Relaxed structures from a DFT study of the reaction H* + H* → H2(g) (recombinative desorption) with one atom from each of two neighbouring top atoms that aren't dimerised (GeH-H and GeH-H) on H-covered Ge(001)-2×1

They can include metastable forms and reference structures, such as a clean host or a free molecule. Learned potentials proposed many of the starting structures, and made any amorphous part.

A slab (Ge112H50), relaxed in r2SCAN+rVV10 with the first 64 atoms held:
162
Lattice="16.001 0 0 0 16.001 0 0 0 32.5" pbc="T T F"
H 2 0.829 6
H 6 0.829 6
H 10.001 0.829 6
H 14.001 0.829 6
H 2 3.171 6
H 6 3.171 6
H 10.001 3.171 6
H 14.001 3.171 6
H 2 4.829 6
H 6 4.829 6
H 10.001 4.829 6
H 14.001 4.829 6
H 2 7.171 6
H 6 7.171 6
H 10.001 7.171 6
H 14.001 7.171 6
H 2 8.83 6
H 6 8.83 6
H 10.001 8.83 6
H 14.001 8.83 6
H 2 11.172 6
H 6 11.172 6
H 10.001 11.172 6
H 14.001 11.172 6
H 2 12.83 6
H 6 12.83 6
H 10.001 12.83 6
H 14.001 12.83 6
H 2 15.172 6
H 6 15.172 6
H 10.001 15.172 6
H 14.001 15.172 6
Ge 2 2 7
Ge 6 2 7
Ge 10.001 2 7
Ge 14.001 2 7
Ge 2 6 7
Ge 6 6 7
Ge 10.001 6 7
Ge 14.001 6 7
Ge 2 10.001 7
Ge 6 10.001 7
Ge 10.001 10.001 7
Ge 14.001 10.001 7
Ge 2 14.001 7
Ge 6 14.001 7
Ge 10.001 14.001 7
Ge 14.001 14.001 7
Ge 0 2 8.414
Ge 4 2 8.414
Ge 8.001 2 8.414
Ge 12.001 2 8.414
Ge 0 6 8.414
Ge 4 6 8.414
Ge 8.001 6 8.414
Ge 12.001 6 8.414
Ge 0 10.001 8.414
Ge 4 10.001 8.414
Ge 8.001 10.001 8.414
Ge 12.001 10.001 8.414
Ge 0 14.001 8.414
Ge 4 14.001 8.414
Ge 8.001 14.001 8.414
Ge 12.001 14.001 8.414
Ge 4.033 0 9.823
Ge 7.968 0 9.822
Ge 12.033 0 9.822
Ge 15.969 0 9.823
Ge 4.025 3.996 9.813
Ge 7.982 4.005 9.832
Ge 12.019 4.005 9.832
Ge 15.976 3.996 9.813
Ge 4.03 8 9.82
Ge 7.962 8.001 9.822
Ge 12.038 8 9.823
Ge 15.971 8.001 9.82
Ge 4.025 12.005 9.813
Ge 7.982 11.996 9.832
Ge 12.019 11.996 9.832
Ge 15.976 12.005 9.813
Ge 2 0 11.148
Ge 10 0 11.146
Ge 2 3.998 11.146
Ge 2 8 11.147
Ge 10 8.001 11.141
Ge 2 12.002 11.146
Ge 10 4.039 11.201
Ge 10.001 11.962 11.201
Ge 6.001 0 11.323
Ge 14 0 11.322
Ge 5.991 3.985 11.296
Ge 14.009 3.984 11.296
Ge 5.994 8.001 11.321
Ge 14.006 8 11.321
Ge 5.991 12.017 11.296
Ge 14.01 12.016 11.296
Ge 2 2 12.51
Ge 10 2.003 12.514
Ge 1.999 5.998 12.508
Ge 2 10.002 12.508
Ge 2 14.001 12.51
Ge 10 13.999 12.514
Ge 10 6.067 12.582
Ge 10 9.934 12.582
Ge 5.986 5.97 12.748
Ge 14.015 5.969 12.748
Ge 5.985 10.032 12.748
Ge 14.015 10.031 12.748
Ge 6 2.001 12.781
Ge 14.001 2.001 12.781
Ge 5.999 14 12.781
Ge 14.001 14 12.781
Ge 0.118 2.001 14.07
Ge 3.882 2 14.07
Ge 8.119 2.001 14.073
Ge 11.882 2 14.073
Ge 0.115 5.996 14.061
Ge 3.885 5.996 14.06
Ge 8.064 5.996 14.077
Ge 11.937 5.995 14.076
Ge 0.115 10.004 14.06
Ge 3.885 10.005 14.061
Ge 8.063 10.006 14.076
Ge 11.936 10.006 14.077
Ge 0.118 14 14.07
Ge 3.881 14 14.071
Ge 8.119 14.001 14.073
Ge 11.881 14 14.073
Ge 0.752 0 15.33
Ge 3.247 0 15.33
Ge 8.753 0 15.336
Ge 11.248 0 15.337
Ge 0.752 4.002 15.329
Ge 3.247 4.002 15.328
Ge 8.75 4.005 15.335
Ge 11.251 4.004 15.334
Ge 0.751 8 15.314
Ge 3.248 8 15.314
Ge 0.752 11.998 15.328
Ge 3.247 11.998 15.329
Ge 8.75 11.997 15.334
Ge 11.25 11.997 15.335
Ge 7.875 8.001 15.446
Ge 12.127 8 15.447
H 6.458 8.002 16.045
H 13.545 7.999 16.042
H 8.86 8.002 16.618
H 11.144 7.999 16.62
H 0.216 -0.001 16.772
H 3.783 0.001 16.773
H 8.217 0 16.778
H 11.784 0 16.779
H 0.215 4.003 16.77
H 3.785 4.005 16.77
H 8.223 3.998 16.78
H 11.779 3.998 16.779
H 0.223 8 16.759
H 3.776 8.001 16.759
H 0.213 11.995 16.769
H 3.784 11.997 16.771
H 8.222 12.003 16.779
H 11.778 12.004 16.78

A slab (Ge112H48), relaxed in r2SCAN+rVV10 with the first 64 atoms held:
160
Lattice="16.001 0 0 0 16.001 0 0 0 32.5" pbc="T T F"
H 2 0.829 6
H 6 0.829 6
H 10.001 0.829 6
H 14.001 0.829 6
H 2 3.171 6
H 6 3.171 6
H 10.001 3.171 6
H 14.001 3.171 6
H 2 4.829 6
H 6 4.829 6
H 10.001 4.829 6
H 14.001 4.829 6
H 2 7.171 6
H 6 7.171 6
H 10.001 7.171 6
H 14.001 7.171 6
H 2 8.83 6
H 6 8.83 6
H 10.001 8.83 6
H 14.001 8.83 6
H 2 11.172 6
H 6 11.172 6
H 10.001 11.172 6
H 14.001 11.172 6
H 2 12.83 6
H 6 12.83 6
H 10.001 12.83 6
H 14.001 12.83 6
H 2 15.172 6
H 6 15.172 6
H 10.001 15.172 6
H 14.001 15.172 6
Ge 2 2 7
Ge 6 2 7
Ge 10.001 2 7
Ge 14.001 2 7
Ge 2 6 7
Ge 6 6 7
Ge 10.001 6 7
Ge 14.001 6 7
Ge 2 10.001 7
Ge 6 10.001 7
Ge 10.001 10.001 7
Ge 14.001 10.001 7
Ge 2 14.001 7
Ge 6 14.001 7
Ge 10.001 14.001 7
Ge 14.001 14.001 7
Ge 0 2 8.414
Ge 4 2 8.414
Ge 8.001 2 8.414
Ge 12.001 2 8.414
Ge 0 6 8.414
Ge 4 6 8.414
Ge 8.001 6 8.414
Ge 12.001 6 8.414
Ge 0 10.001 8.414
Ge 4 10.001 8.414
Ge 8.001 10.001 8.414
Ge 12.001 10.001 8.414
Ge 0 14.001 8.414
Ge 4 14.001 8.414
Ge 8.001 14.001 8.414
Ge 12.001 14.001 8.414
Ge 4.032 0 9.822
Ge 7.969 0 9.822
Ge 12.032 0 9.822
Ge 15.97 0 9.822
Ge 4.032 4 9.822
Ge 7.969 4 9.822
Ge 12.032 4 9.822
Ge 15.969 4 9.822
Ge 4.031 8 9.822
Ge 7.969 8 9.822
Ge 12.032 8 9.822
Ge 15.97 8.001 9.822
Ge 4.032 12.001 9.822
Ge 7.969 12.001 9.822
Ge 12.032 12.001 9.822
Ge 15.97 12.001 9.822
Ge 2 0 11.149
Ge 10.001 0 11.149
Ge 2 4 11.149
Ge 10.001 4 11.148
Ge 2 8 11.148
Ge 10 8.001 11.149
Ge 2 12.001 11.149
Ge 10.001 12 11.149
Ge 6 0 11.32
Ge 14.001 0 11.32
Ge 6 4 11.32
Ge 14.001 4 11.32
Ge 6 8.001 11.32
Ge 14.001 8.001 11.32
Ge 6 12.001 11.32
Ge 14.001 12.001 11.32
Ge 2 2 12.511
Ge 10 2 12.512
Ge 2 6.001 12.512
Ge 10 6.001 12.511
Ge 2 10 12.511
Ge 10 10 12.512
Ge 2 14.001 12.512
Ge 10 14.001 12.511
Ge 6 2 12.782
Ge 14 2 12.781
Ge 6 6 12.782
Ge 14 6 12.781
Ge 6 10.001 12.782
Ge 14 10.001 12.782
Ge 6 14.001 12.782
Ge 14 14.001 12.782
Ge 0.117 2 14.07
Ge 3.882 2 14.071
Ge 8.118 2.001 14.072
Ge 11.882 2 14.07
Ge 0.118 6 14.07
Ge 3.882 6.001 14.071
Ge 8.118 6.001 14.071
Ge 11.883 6 14.07
Ge 0.118 10.001 14.07
Ge 3.882 10.001 14.07
Ge 8.118 10.001 14.071
Ge 11.882 10 14.071
Ge 0.118 14.001 14.071
Ge 3.882 14 14.072
Ge 8.118 14.001 14.071
Ge 11.882 14.001 14.071
Ge 0.752 0.001 15.332
Ge 3.248 0 15.332
Ge 8.752 0 15.332
Ge 11.247 0 15.331
Ge 0.751 4 15.332
Ge 3.247 4 15.331
Ge 8.753 4.001 15.333
Ge 11.248 4 15.331
Ge 0.752 8.001 15.331
Ge 3.247 8.001 15.331
Ge 8.752 8 15.332
Ge 11.248 8 15.332
Ge 0.753 12.001 15.331
Ge 3.248 12 15.332
Ge 8.752 12.001 15.332
Ge 11.247 12.001 15.331
H 0.216 0 16.774
H 3.784 0.001 16.774
H 8.216 0 16.774
H 11.782 0.001 16.774
H 0.215 4 16.774
H 3.782 4.001 16.774
H 8.219 4.001 16.775
H 11.784 4 16.773
H 0.216 8 16.773
H 3.783 8.003 16.774
H 8.217 8 16.775
H 11.783 8 16.774
H 0.217 11.999 16.774
H 3.783 12 16.775
H 8.217 12.002 16.774
H 11.782 12.001 16.774
